Relaxed point defects in PbDy2Te4 (Pnma)

Each is one defect in a periodic cell, named by the atoms that it adds and removes. Nearby atoms may have rearranged, and its site needn't be the most stable one. Unless it was free, the lattice is the bulk crystal's, which may come from another functional.

One Te vacancy (Dy24Pb12Te47, charge +2), relaxed in r2SCAN+rVV10:
83
Lattice="0 -13.0458 0 -13.7978 0 0 0 0 -15.7645" pbc="T T T"
Te -5.135 -11.958 -15.155
Te -5.175 -7.513 -14.955
Te -5.17 -3.354 -14.962
Te -1.327 -11.954 -14.57
Te -1.335 -7.615 -14.615
Te -1.331 -3.243 -14.614
Dy -8.117 -11.955 -14.441
Dy -8.221 -7.611 -14.416
Dy -8.218 -3.251 -14.419
Dy -13.045 -5.431 -13.978
Dy -13.025 -9.79 -13.947
Dy -13.023 -1.076 -13.946
Te -10.979 -11.956 -13.159
Te -11.025 -7.6 -13.126
Te -11.023 -3.269 -13.126
Pb -3.196 -9.77 -12.857
Pb -3.185 -5.428 -12.88
Pb -3.195 -1.072 -12.855
Te -7.466 -9.769 -12.398
Te -7.51 -5.43 -12.397
Te -7.46 -1.093 -12.4
Te -0.557 -9.766 -11.241
Te -0.536 -5.437 -11.249
Te -0.555 -1.107 -11.242
Pb -10.154 -9.758 -10.789
Pb -10.149 -1.112 -10.79
Pb -10.13 -5.437 -10.719
Te -4.08 -11.957 -10.496
Te -4.089 -7.602 -10.497
Te -4.087 -3.269 -10.498
Dy -6.1 -9.763 -9.681
Dy -6.139 -5.435 -9.699
Dy -6.096 -1.111 -9.683
Dy -1.212 -11.959 -9.256
Te -8.235 -11.957 -9.185
Dy -1.239 -7.574 -9.229
Dy -1.237 -3.3 -9.231
Te -8.217 -7.619 -9.028
Te -8.214 -3.245 -9.031
Te -12.029 -11.96 -8.589
Te -12.047 -7.617 -8.591
Te -12.045 -3.254 -8.596
Te -1.723 -9.766 -7.175
Te -1.727 -1.103 -7.181
Te -1.746 -5.434 -7.148
Te -5.593 -5.441 -6.698
Te -5.63 -9.906 -6.621
Te -5.629 -0.976 -6.626
Dy -12.488 -9.782 -6.534
Dy -12.535 -5.432 -6.537
Dy -12.492 -1.089 -6.536
Dy -7.839 -11.963 -6.303
Dy -7.676 -7.629 -6.042
Dy -7.678 -3.246 -6.045
Pb -3.102 -11.958 -5.395
Te -9.68 -9.812 -5.164
Te -9.695 -5.437 -5.222
Te -9.681 -1.066 -5.168
Pb -3.676 -7.578 -5.03
Pb -3.677 -3.284 -5.032
Te -13.307 -11.958 -4.529
Te -13.231 -7.617 -4.522
Te -13.232 -3.248 -4.519
Te -6.316 -3.209 -3.354
Te -6.314 -7.668 -3.349
Pb -10.69 -11.971 -2.779
Pb -10.606 -7.577 -2.832
Pb -10.602 -3.316 -2.833
Te -2.872 -9.836 -2.69
Te -2.856 -5.436 -2.668
Te -2.873 -1.04 -2.697
Dy -0.841 -7.635 -1.859
Dy -0.84 -3.241 -1.854
Dy -0.819 -11.961 -1.791
Dy -5.712 -5.436 -1.36
Te -12.508 -9.784 -1.173
Dy -5.558 -9.603 -1.166
Te -12.547 -5.444 -1.201
Dy -5.562 -1.266 -1.175
Te -12.509 -1.101 -1.171
Te -8.553 -9.806 -0.788
Te -8.558 -1.058 -0.795
Te -8.692 -5.432 -0.719

One Te vacancy (Dy24Pb12Te47, charge -2), relaxed in r2SCAN+rVV10:
83
Lattice="0 -13.0458 0 -13.7978 0 0 0 0 -15.7645" pbc="T T T"
Te -5.145 -11.991 -15.13
Te -5.182 -3.265 -15.09
Te -5.191 -7.657 -15.045
Te -1.327 -11.97 -14.614
Te -1.363 -7.601 -14.625
Te -1.348 -3.241 -14.613
Dy -8.191 -3.319 -14.485
Dy -8.154 -12.008 -14.428
Dy -8.178 -7.694 -14.32
Dy -13.029 -5.473 -14.004
Dy -12.992 -1.086 -13.972
Dy -13.069 -9.788 -13.883
Te -11.011 -11.956 -13.301
Te -11.027 -3.338 -13.288
Te -11.032 -7.632 -13.152
Pb -3.196 -5.423 -12.924
Pb -3.697 -9.847 -12.766
Pb -3.216 -1.015 -12.842
Te -7.441 -1.165 -12.478
Te -7.497 -5.444 -12.405
Te -7.336 -9.969 -12.295
Te -0.8 -9.76 -11.302
Te -0.582 -5.4 -11.269
Te -0.565 -1.068 -11.258
Pb -10.218 -5.521 -10.872
Pb -10.066 -0.771 -10.824
Te -4.118 -7.495 -10.487
Te -4.14 -3.156 -10.497
Te -4.121 -11.94 -10.372
Dy -6.183 -5.321 -9.678
Dy -6.292 -0.989 -9.72
Pb -8.762 -11.345 -9.616
Dy -6.126 -9.603 -9.605
Dy -1.174 -11.92 -9.232
Dy -1.219 -7.597 -9.23
Dy -1.273 -3.231 -9.226
Te -8.209 -7.455 -9.021
Te -8.282 -3.184 -9.045
Te -11.975 -11.945 -8.551
Te -12.052 -7.59 -8.619
Te -12.087 -3.244 -8.604
Te -1.712 -9.766 -7.163
Te -1.763 -5.416 -7.169
Te -1.737 -1.044 -7.168
Te -5.595 -1.046 -6.767
Te -5.563 -9.74 -6.68
Te -5.557 -5.383 -6.702
Dy -12.508 -9.738 -6.565
Dy -12.557 -5.423 -6.581
Dy -12.544 -1.083 -6.55
Dy -7.676 -11.904 -6.279
Dy -7.676 -7.54 -6.089
Dy -7.683 -3.21 -6.1
Te -9.668 -9.765 -5.268
Te -9.681 -1.022 -5.279
Te -9.713 -5.398 -5.241
Pb -3.677 -3.281 -5.064
Pb -3.685 -11.978 -5.049
Pb -3.644 -7.595 -5.023
Te -13.212 -11.921 -4.521
Te -13.22 -7.594 -4.519
Te -13.237 -3.25 -4.526
Te -6.379 -11.967 -3.479
Te -6.306 -7.605 -3.386
Te -6.327 -3.294 -3.397
Pb -10.581 -11.938 -2.88
Pb -10.584 -7.595 -2.851
Pb -10.602 -3.251 -2.868
Te -2.822 -9.774 -2.659
Te -2.816 -1.056 -2.665
Te -2.82 -5.422 -2.643
Dy -0.784 -11.936 -1.814
Dy -0.791 -7.603 -1.818
Dy -0.811 -3.236 -1.831
Dy -5.689 -9.81 -1.379
Dy -5.681 -1.102 -1.403
Dy -5.669 -5.458 -1.327
Te -12.502 -5.416 -1.23
Te -12.499 -1.086 -1.213
Te -12.501 -9.762 -1.14
Te -8.647 -1.11 -0.761
Te -8.646 -9.803 -0.691
Te -8.646 -5.552 -0.708

One Te vacancy (Dy24Pb12Te47, charge -1, atomic moments summing to 0.5 μB), relaxed in r2SCAN+rVV10:
83
Lattice="0 -13.0458 0 -13.7978 0 0 0 0 -15.7645" pbc="T T T"
Te -5.139 -11.98 -15.096
Te -5.192 -3.272 -15.056
Te -5.215 -7.632 -15.011
Te -1.334 -11.964 -14.612
Te -1.381 -7.609 -14.638
Te -1.349 -3.248 -14.635
Dy -8.198 -3.3 -14.455
Dy -8.136 -12.001 -14.428
Dy -8.217 -7.665 -14.325
Dy -13.036 -5.477 -13.995
Dy -13.007 -1.098 -13.984
Dy -13.077 -9.769 -13.884
Te -11.025 -11.951 -13.369
Te -11.039 -3.334 -13.264
Te -11.052 -7.628 -13.132
Pb -3.205 -5.438 -12.975
Pb -3.183 -1.039 -12.932
Pb -3.55 -9.829 -12.82
Te -7.513 -5.441 -12.39
Te -7.513 -1.134 -12.425
Te -7.382 -9.948 -12.274
Te -0.756 -9.755 -11.283
Te -0.588 -5.402 -11.277
Te -0.565 -1.071 -11.268
Pb -10.293 -0.736 -10.932
Pb -10.231 -5.526 -10.839
Te -4.097 -7.484 -10.529
Te -4.114 -3.247 -10.528
Te -4.105 -11.955 -10.419
Pb -8.629 -11.476 -9.78
Dy -6.137 -1.133 -9.763
Dy -6.218 -5.378 -9.665
Dy -6.02 -9.61 -9.628
Dy -1.181 -11.926 -9.231
Dy -1.224 -7.577 -9.225
Dy -1.251 -3.236 -9.226
Te -8.212 -7.565 -9.024
Te -8.265 -3.18 -9.043
Te -11.972 -11.916 -8.571
Te -12.058 -7.577 -8.62
Te -12.069 -3.23 -8.607
Te -1.725 -9.761 -7.169
Te -1.76 -5.405 -7.162
Te -1.744 -1.047 -7.17
Te -5.629 -1.005 -6.78
Te -5.583 -9.762 -6.674
Te -5.569 -5.391 -6.698
Dy -12.514 -9.726 -6.565
Dy -12.547 -5.41 -6.578
Dy -12.542 -1.059 -6.555
Dy -7.66 -11.896 -6.064
Dy -7.683 -7.545 -6.077
Dy -7.688 -3.211 -6.096
Te -9.69 -1.025 -5.255
Te -9.683 -9.751 -5.24
Te -9.711 -5.397 -5.235
Pb -3.636 -11.946 -5.079
Pb -3.676 -3.289 -5.055
Pb -3.65 -7.581 -5.019
Te -13.223 -11.907 -4.524
Te -13.228 -7.582 -4.522
Te -13.225 -3.233 -4.532
Te -6.328 -11.958 -3.411
Te -6.31 -7.608 -3.375
Te -6.327 -3.272 -3.389
Pb -10.595 -3.264 -2.859
Pb -10.612 -11.939 -2.83
Pb -10.606 -7.589 -2.833
Te -2.828 -9.768 -2.66
Te -2.82 -1.054 -2.673
Te -2.836 -5.413 -2.65
Dy -0.812 -3.229 -1.856
Dy -0.795 -11.934 -1.826
Dy -0.798 -7.596 -1.837
Dy -5.665 -1.113 -1.359
Dy -5.678 -9.779 -1.334
Dy -5.69 -5.445 -1.329
Te -12.512 -5.413 -1.223
Te -12.505 -1.081 -1.218
Te -12.51 -9.757 -1.138
Te -8.647 -9.793 -0.684
Te -8.664 -5.518 -0.697
Te -8.642 -1.104 -0.749

One Dy vacancy (Dy23Pb12Te48, charge -3), relaxed in r2SCAN+rVV10:
83
Lattice="0 -13.0458 0 -13.7978 0 0 0 0 -15.7645" pbc="T T T"
Te -5.135 -11.962 -15.026
Te -5.159 -7.636 -15.042
Te -5.16 -3.24 -15.04
Te -1.274 -11.955 -14.606
Te -1.323 -7.612 -14.546
Te -1.324 -3.25 -14.548
Dy -8.136 -11.957 -14.422
Dy -8.147 -7.592 -14.437
Dy -8.15 -3.279 -14.438
Dy -12.976 -9.772 -13.957
Dy -12.984 -5.435 -13.959
Dy -12.975 -1.103 -13.958
Te -10.967 -11.96 -13.103
Te -10.983 -7.6 -13.107
Te -10.981 -3.273 -13.102
Pb -3.215 -9.776 -12.929
Pb -3.213 -5.421 -12.917
Pb -3.213 -1.075 -12.922
Te -7.423 -9.772 -12.401
Te -7.49 -5.434 -12.377
Te -7.423 -1.096 -12.403
Te -0.569 -9.801 -11.267
Te -0.566 -5.439 -11.258
Te -0.564 -1.074 -11.264
Pb -10.155 -5.441 -10.724
Pb -9.945 -9.935 -10.615
Pb -9.943 -0.941 -10.616
Te -4.067 -11.962 -10.509
Te -4.082 -7.619 -10.53
Te -4.08 -3.257 -10.526
Dy -6.109 -9.823 -9.671
Dy -6.103 -5.44 -9.705
Dy -6.11 -1.058 -9.673
Dy -1.21 -11.959 -9.203
Dy -1.219 -7.633 -9.229
Dy -1.217 -3.244 -9.23
Te -8.195 -7.608 -9.042
Te -8.194 -3.262 -9.042
Te -8.184 -11.958 -8.88
Te -12.039 -11.96 -8.558
Te -12.036 -7.609 -8.588
Te -12.033 -3.265 -8.588
Te -1.721 -9.79 -7.18
Te -1.762 -5.437 -7.219
Te -1.719 -1.081 -7.183
Te -5.569 -9.71 -6.717
Te -5.599 -5.431 -6.717
Te -5.57 -1.158 -6.718
Dy -12.529 -9.769 -6.497
Dy -12.57 -5.436 -6.545
Dy -12.528 -1.103 -6.498
Dy -7.671 -7.637 -6.035
Dy -7.675 -3.225 -6.034
Te -9.715 -9.724 -5.258
Te -9.719 -5.436 -5.28
Te -9.717 -1.143 -5.252
Pb -3.708 -7.696 -5.152
Pb -4.144 -11.956 -5.071
Pb -3.707 -3.156 -5.137
Te -13.097 -11.959 -4.48
Te -13.328 -7.583 -4.519
Te -13.332 -3.288 -4.52
Te -6.304 -7.608 -3.361
Te -6.307 -3.271 -3.361
Te -6.571 -11.962 -3.344
Pb -10.169 -11.951 -3.146
Pb -10.633 -7.702 -3.022
Pb -10.641 -3.164 -3.018
Te -2.828 -9.808 -2.649
Te -2.827 -5.44 -2.597
Te -2.83 -1.07 -2.644
Dy -0.765 -11.96 -1.859
Dy -0.845 -7.611 -1.78
Dy -0.844 -3.275 -1.784
Dy -5.666 -9.836 -1.377
Dy -5.671 -1.042 -1.377
Dy -5.642 -5.439 -1.317
Te -12.517 -9.765 -1.171
Te -12.556 -5.443 -1.159
Te -12.523 -1.117 -1.173
Te -8.667 -9.773 -0.677
Te -8.646 -5.436 -0.724
Te -8.672 -1.096 -0.672

One Pb vacancy (Dy24Pb11Te48, charge -2), relaxed in r2SCAN+rVV10:
83
Lattice="0 -13.0458 0 -13.7978 0 0 0 0 -15.7645" pbc="T T T"
Te -5.189 -11.962 -15.049
Te -5.182 -7.624 -15.037
Te -5.177 -3.256 -15.037
Te -1.319 -11.953 -14.662
Te -1.331 -7.578 -14.572
Te -1.328 -3.275 -14.567
Dy -8.168 -11.959 -14.396
Dy -8.155 -7.58 -14.411
Dy -8.153 -3.29 -14.41
Dy -13.036 -9.78 -13.968
Dy -13.03 -1.083 -13.969
Dy -13.001 -5.434 -13.946
Te -11.018 -11.953 -13.115
Te -11.009 -7.617 -13.111
Te -11.006 -3.251 -13.113
Pb -3.222 -9.779 -12.945
Pb -3.205 -5.424 -12.907
Pb -3.209 -1.061 -12.946
Te -7.498 -9.773 -12.386
Te -7.512 -5.433 -12.372
Te -7.492 -1.095 -12.385
Te -0.6 -9.794 -11.266
Te -0.593 -1.076 -11.265
Te -0.566 -5.437 -11.246
Pb -10.138 -9.778 -10.712
Pb -10.175 -5.431 -10.682
Pb -10.132 -1.089 -10.718
Te -4.122 -11.957 -10.552
Te -4.101 -7.615 -10.537
Te -4.099 -3.26 -10.536
Dy -6.124 -9.778 -9.681
Dy -6.117 -5.438 -9.69
Dy -6.119 -1.099 -9.679
Dy -1.29 -11.958 -9.208
Dy -1.253 -7.619 -9.207
Dy -1.253 -3.25 -9.21
Te -8.226 -11.958 -9.062
Te -8.236 -7.596 -9.073
Te -8.238 -3.268 -9.072
Te -12.085 -11.955 -8.629
Te -12.051 -7.621 -8.604
Te -12.047 -3.254 -8.602
Te -1.756 -9.789 -7.173
Te -1.75 -5.431 -7.182
Te -1.747 -1.081 -7.176
Te -5.569 -9.774 -6.73
Te -5.558 -5.435 -6.734
Te -5.563 -1.091 -6.727
Dy -12.554 -5.434 -6.555
Dy -12.587 -9.812 -6.531
Dy -12.58 -1.056 -6.534
Dy -7.565 -11.953 -6.089
Dy -7.628 -7.594 -6.095
Dy -7.623 -3.271 -6.096
Te -9.674 -9.763 -5.326
Te -9.705 -5.434 -5.263
Te -9.671 -1.107 -5.327
Pb -3.634 -7.838 -4.958
Pb -3.633 -3.036 -4.97
Te -12.977 -11.957 -4.467
Te -13.258 -7.606 -4.522
Te -13.257 -3.261 -4.524
Te -6.328 -7.614 -3.366
Te -6.326 -3.269 -3.367
Te -6.579 -11.963 -3.3
Pb -9.846 -11.969 -2.915
Pb -10.637 -7.673 -2.893
Pb -10.64 -3.224 -2.895
Te -2.816 -5.438 -2.655
Te -2.832 -9.801 -2.573
Te -2.829 -1.078 -2.576
Dy -0.739 -11.964 -1.942
Dy -0.83 -7.626 -1.804
Dy -0.829 -3.253 -1.801
Dy -5.677 -9.797 -1.359
Dy -5.677 -1.085 -1.359
Dy -5.635 -5.44 -1.337
Te -12.513 -9.76 -1.168
Te -12.488 -5.443 -1.175
Te -12.51 -1.12 -1.167
Te -8.692 -9.757 -0.656
Te -8.641 -5.436 -0.726
Te -8.694 -1.117 -0.655

One interstitial Te atom (Dy24Pb12Te49, charge -2), loosely relaxed in r2SCAN+rVV10:
85
Lattice="0 -13.0458 0 -13.7978 0 0 0 0 -15.7645" pbc="T T T"
Te -5.068 -3.254 -15.184
Te -5.186 -11.949 -15.078
Te -5.193 -7.604 -15.054
Te -10.909 -3.251 -14.72
Te -1.327 -11.958 -14.584
Te -1.328 -7.598 -14.572
Dy -8 -3.258 -14.553
Te -1.387 -3.263 -14.582
Dy -8.18 -11.953 -14.422
Dy -8.184 -7.593 -14.415
Dy -13.054 -9.79 -13.92
Dy -12.992 -5.296 -13.881
Dy -13.007 -1.209 -13.878
Te -11.015 -11.995 -13.088
Te -11.02 -7.574 -13.086
Pb -3.115 -9.788 -12.947
Pb -3.425 -5.41 -12.933
Pb -3.59 -1.077 -12.856
Te -7.519 -9.776 -12.4
Te -7.56 -5.364 -12.411
Te -7.509 -1.135 -12.425
Te -12.175 -3.237 -11.637
Te -0.928 -0.879 -11.367
Te -0.852 -5.66 -11.337
Te -0.563 -9.792 -11.196
Pb -10.172 -9.792 -10.76
Pb -10.184 -5.473 -10.627
Pb -10.129 -1.061 -10.619
Te -4.161 -11.926 -10.474
Te -4.148 -7.642 -10.524
Te -4.026 -3.264 -10.464
Dy -6.168 -9.763 -9.701
Dy -6.106 -5.43 -9.736
Dy -6.116 -1.094 -9.71
Dy -0.792 -3.254 -9.454
Dy -1.299 -11.966 -9.17
Dy -1.311 -7.628 -9.157
Te -8.21 -11.937 -9.052
Te -8.216 -7.609 -9.035
Te -8.153 -3.264 -9.024
Te -12.108 -12.027 -8.581
Te -12.111 -7.567 -8.572
Te -11.812 -3.272 -8.168
Te -1.717 -5.322 -7.271
Te -1.715 -1.209 -7.269
Te -1.762 -9.797 -7.117
Te -5.592 -9.789 -6.734
Te -5.606 -5.416 -6.742
Te -5.609 -1.111 -6.721
Dy -12.528 -9.796 -6.575
Dy -12.602 -5.454 -6.363
Dy -12.603 -1.082 -6.367
Dy -7.714 -11.97 -6.072
Dy -7.711 -7.59 -6.068
Dy -7.766 -3.264 -5.99
Te -9.712 -9.784 -5.249
Te -9.702 -5.481 -5.169
Pb -3.542 -3.274 -5.17
Te -9.701 -1.043 -5.182
Pb -3.708 -11.993 -5.126
Pb -3.694 -7.589 -5.146
Te -13.277 -11.874 -4.49
Te -13.298 -7.709 -4.497
Te -13.241 -3.265 -4.402
Te -6.303 -11.922 -3.415
Te -6.287 -7.634 -3.42
Te -6.224 -3.264 -3.42
Pb -10.635 -11.997 -2.872
Pb -10.662 -7.597 -2.865
Te -2.898 -9.785 -2.724
Te -2.775 -5.459 -2.732
Te -2.776 -1.069 -2.73
Pb -10.543 -3.269 -2.054
Dy -0.889 -11.881 -1.799
Dy -0.893 -7.693 -1.796
Dy -0.819 -3.265 -1.805
Dy -5.565 -5.465 -1.429
Dy -5.569 -1.055 -1.438
Dy -5.694 -9.77 -1.344
Te -12.64 -5.596 -1.18
Te -12.643 -0.946 -1.166
Te -12.52 -9.788 -1.13
Te -8.511 -5.534 -0.84
Te -8.515 -0.982 -0.836
Te -8.673 -9.774 -0.707

One interstitial Te atom (Dy24Pb12Te49, charge -1, atomic moments summing to 0.6 μB), loosely relaxed in r2SCAN+rVV10:
85
Lattice="0 -13.0458 0 -13.7978 0 0 0 0 -15.7645" pbc="T T T"
Te -5.061 -3.26 -15.155
Te -5.158 -11.942 -15.052
Te -5.161 -7.617 -15.044
Te -10.928 -3.27 -14.774
Te -1.303 -11.984 -14.558
Te -1.307 -7.583 -14.556
Dy -7.992 -3.257 -14.552
Te -1.345 -3.254 -14.575
Dy -8.157 -11.955 -14.431
Dy -8.158 -7.596 -14.431
Dy -13.033 -9.787 -13.906
Dy -12.966 -5.326 -13.877
Dy -12.958 -1.197 -13.876
Te -10.994 -11.98 -13.102
Te -10.997 -7.587 -13.101
Pb -3.161 -9.785 -12.952
Pb -3.322 -5.453 -12.946
Pb -3.328 -1.061 -12.929
Te -7.499 -9.776 -12.394
Te -7.536 -5.381 -12.414
Te -7.522 -1.129 -12.42
Te -11.726 -3.26 -11.885
Te -0.774 -5.513 -11.251
Te -0.779 -1.011 -11.25
Te -0.579 -9.787 -11.209
Pb -10.144 -9.794 -10.755
Pb -10.075 -5.588 -10.608
Pb -10.052 -0.957 -10.596
Te -4.132 -11.96 -10.511
Te -4.128 -7.609 -10.531
Te -4.125 -3.26 -10.508
Dy -6.101 -9.776 -9.717
Dy -6.143 -5.428 -9.719
Dy -6.144 -1.091 -9.72
Dy -1.299 -11.951 -9.178
Dy -1.296 -7.62 -9.181
Dy -1.244 -3.261 -9.221
Te -8.192 -11.906 -9.03
Te -8.192 -7.651 -9.016
Te -8.241 -3.26 -9.011
Te -12.101 -11.987 -8.572
Te -12.097 -7.59 -8.567
Te -12.096 -3.264 -8.42
Te -1.776 -9.782 -7.129
Te -1.78 -5.426 -7.145
Te -1.783 -1.096 -7.143
Te -5.62 -9.789 -6.72
Te -5.635 -5.426 -6.725
Te -5.639 -1.095 -6.725
Dy -12.555 -9.788 -6.546
Dy -12.588 -5.452 -6.437
Dy -12.594 -1.072 -6.437
Dy -7.729 -11.964 -6.037
Dy -7.726 -7.598 -6.031
Dy -7.75 -3.257 -6.005
Te -9.733 -9.782 -5.227
Te -9.731 -5.449 -5.182
Te -9.732 -1.07 -5.193
Pb -3.712 -11.966 -5.111
Pb -3.703 -7.607 -5.126
Pb -3.663 -3.262 -5.097
Te -13.274 -11.903 -4.49
Te -13.285 -7.668 -4.494
Te -13.207 -3.262 -4.43
Te -6.317 -11.934 -3.396
Te -6.306 -7.633 -3.397
Te -6.288 -3.261 -3.385
Pb -10.634 -11.987 -2.848
Pb -10.652 -7.604 -2.843
Te -2.888 -9.788 -2.707
Te -2.798 -5.451 -2.718
Te -2.801 -1.074 -2.716
Pb -10.651 -3.275 -2.42
Dy -0.887 -11.901 -1.805
Dy -0.894 -7.674 -1.806
Dy -0.838 -3.262 -1.817
Dy -5.59 -5.467 -1.398
Dy -5.593 -1.053 -1.397
Dy -5.687 -9.78 -1.339
Te -12.632 -5.562 -1.189
Te -12.627 -0.975 -1.184
Te -12.537 -9.79 -1.13
Te -8.541 -5.517 -0.825
Te -8.545 -1.001 -0.816
Te -8.676 -9.778 -0.71

One interstitial Dy atom (Dy25Pb12Te48, charge +3), loosely relaxed in r2SCAN+rVV10:
85
Lattice="0 -13.0458 0 -13.7978 0 0 0 0 -15.7645" pbc="T T T"
Dy -3.079 -1.087 -15.409
Te -5.211 -12.049 -15.137
Te -5.213 -3.167 -15.135
Te -5.122 -7.606 -15.016
Te -1.256 -11.925 -14.585
Te -1.323 -7.603 -14.558
Te -1.254 -3.288 -14.583
Dy -8.208 -11.942 -14.383
Dy -8.131 -7.606 -14.448
Dy -8.213 -3.266 -14.385
Dy -12.934 -1.084 -13.954
Dy -12.969 -9.724 -13.903
Dy -12.964 -5.492 -13.903
Te -11.009 -11.94 -13.067
Te -10.949 -7.607 -13.082
Te -11.011 -3.271 -13.06
Pb -3.248 -9.701 -12.834
Pb -3.233 -5.521 -12.832
Te -7.459 -9.778 -12.411
Te -7.469 -5.428 -12.412
Te -7.416 -1.081 -12.396
Pb -3.281 -1.096 -12.199
Te -0.593 -9.805 -11.242
Te -0.584 -5.421 -11.237
Te -0.485 -1.092 -11.187
Pb -10.144 -9.785 -10.679
Pb -10.16 -5.436 -10.68
Pb -10.064 -1.084 -10.72
Te -4.083 -7.61 -10.51
Te -4.061 -11.935 -10.311
Te -4.063 -3.289 -10.302
Dy -6.182 -9.76 -9.715
Dy -6.192 -5.464 -9.721
Dy -6.174 -1.088 -9.638
Dy -1.226 -7.613 -9.211
Dy -1.163 -11.957 -9.146
Te -8.223 -3.268 -9.053
Dy -1.161 -3.266 -9.144
Te -8.22 -11.945 -9.049
Te -8.229 -7.613 -9.007
Te -11.985 -11.941 -8.589
Te -12.038 -7.61 -8.624
Te -11.984 -3.282 -8.588
Te -1.695 -9.765 -7.126
Te -1.698 -5.456 -7.126
Te -1.685 -1.087 -7.107
Te -5.551 -9.781 -6.754
Te -5.554 -5.439 -6.757
Te -5.562 -1.086 -6.694
Dy -12.481 -9.762 -6.528
Dy -12.484 -5.456 -6.527
Dy -12.446 -1.086 -6.549
Dy -7.675 -11.957 -6.073
Dy -7.676 -3.255 -6.08
Dy -7.642 -7.608 -6.022
Pb -3.619 -11.842 -5.209
Te -9.663 -9.777 -5.212
Te -9.662 -5.439 -5.218
Pb -3.625 -3.378 -5.206
Te -9.655 -1.083 -5.181
Pb -3.59 -7.611 -5.039
Te -13.181 -11.963 -4.546
Te -13.168 -7.608 -4.489
Te -13.182 -3.252 -4.546
Te -6.26 -11.838 -3.438
Te -6.255 -7.61 -3.378
Te -6.27 -3.384 -3.441
Pb -10.509 -7.612 -2.851
Pb -10.536 -11.935 -2.848
Pb -10.536 -3.294 -2.848
Te -2.758 -9.784 -2.674
Te -2.76 -5.436 -2.674
Te -2.816 -1.086 -2.581
Dy -0.666 -11.873 -1.895
Dy -0.671 -3.343 -1.896
Dy -0.762 -7.61 -1.815
Dy -6.043 -1.09 -1.597
Dy -5.589 -9.739 -1.35
Dy -5.594 -5.476 -1.352
Te -12.515 -1.09 -1.189
Te -12.433 -9.758 -1.118
Te -12.437 -5.466 -1.121
Te -8.581 -9.802 -0.728
Te -8.588 -5.411 -0.726
Te -8.826 -1.078 -0.642

One interstitial Dy atom (Dy25Pb12Te48, charge +2, atomic moments summing to 0.6 μB), relaxed in r2SCAN+rVV10:
85
Lattice="0 -13.0458 0 -13.7978 0 0 0 0 -15.7645" pbc="T T T"
Dy -3.101 -1.09 -15.401
Te -5.22 -12.038 -15.123
Te -5.223 -3.18 -15.13
Te -5.122 -7.603 -15.013
Te -1.27 -11.898 -14.598
Te -1.325 -7.595 -14.559
Te -1.262 -3.309 -14.582
Dy -8.217 -11.948 -14.399
Dy -8.131 -7.604 -14.442
Dy -8.22 -3.254 -14.401
Dy -12.984 -9.727 -13.92
Dy -12.971 -5.474 -13.926
Dy -12.986 -1.08 -13.946
Te -11.021 -11.937 -13.085
Te -10.958 -7.604 -13.102
Te -11.019 -3.26 -13.08
Pb -3.228 -9.715 -12.841
Pb -3.222 -5.516 -12.822
Te -7.468 -9.784 -12.414
Te -7.474 -5.417 -12.414
Te -7.433 -1.079 -12.403
Pb -3.254 -1.084 -12.208
Te -0.586 -9.804 -11.236
Te -0.573 -5.423 -11.234
Te -0.477 -1.09 -11.167
Pb -10.143 -9.779 -10.697
Pb -10.152 -5.436 -10.705
Pb -10.083 -1.079 -10.723
Te -4.082 -7.605 -10.504
Te -4.065 -11.911 -10.287
Te -4.063 -3.302 -10.297
Dy -6.18 -9.754 -9.717
Dy -6.184 -5.457 -9.722
Dy -6.156 -1.083 -9.658
Dy -1.223 -7.612 -9.207
Dy -1.17 -11.952 -9.135
Te -8.218 -11.945 -9.062
Te -8.22 -3.262 -9.063
Dy -1.168 -3.273 -9.139
Te -8.227 -7.605 -9.018
Te -11.99 -11.948 -8.581
Te -12.038 -7.611 -8.617
Te -11.989 -3.282 -8.582
Te -1.692 -9.76 -7.119
Te -1.693 -5.457 -7.121
Te -1.687 -1.089 -7.105
Te -5.545 -9.783 -6.756
Te -5.552 -5.443 -6.757
Te -5.562 -1.09 -6.7
Dy -12.48 -9.766 -6.525
Dy -12.483 -5.456 -6.519
Dy -12.46 -1.092 -6.532
Dy -7.671 -11.961 -6.085
Dy -7.674 -3.256 -6.091
Dy -7.634 -7.615 -6.038
Pb -3.645 -11.858 -5.168
Te -9.655 -9.78 -5.237
Te -9.656 -5.449 -5.243
Pb -3.645 -3.379 -5.177
Te -9.651 -1.086 -5.197
Pb -3.594 -7.607 -5.021
Te -13.176 -11.959 -4.536
Te -13.171 -7.614 -4.49
Te -13.18 -3.264 -4.528
Te -6.279 -11.829 -3.436
Te -6.259 -7.614 -3.377
Te -6.281 -3.388 -3.441
Pb -10.533 -11.93 -2.851
Pb -10.522 -7.604 -2.852
Pb -10.539 -3.302 -2.858
Te -2.758 -5.439 -2.651
Te -2.753 -9.788 -2.648
Te -2.777 -1.093 -2.591
Dy -0.665 -11.899 -1.874
Dy -0.677 -3.332 -1.856
Dy -0.752 -7.613 -1.807
Dy -5.981 -1.087 -1.598
Dy -5.598 -5.478 -1.351
Dy -5.59 -9.741 -1.343
Te -12.499 -1.094 -1.165
Te -12.424 -9.759 -1.128
Te -12.42 -5.472 -1.141
Te -8.58 -9.793 -0.725
Te -8.585 -5.416 -0.722
Te -8.785 -1.078 -0.682
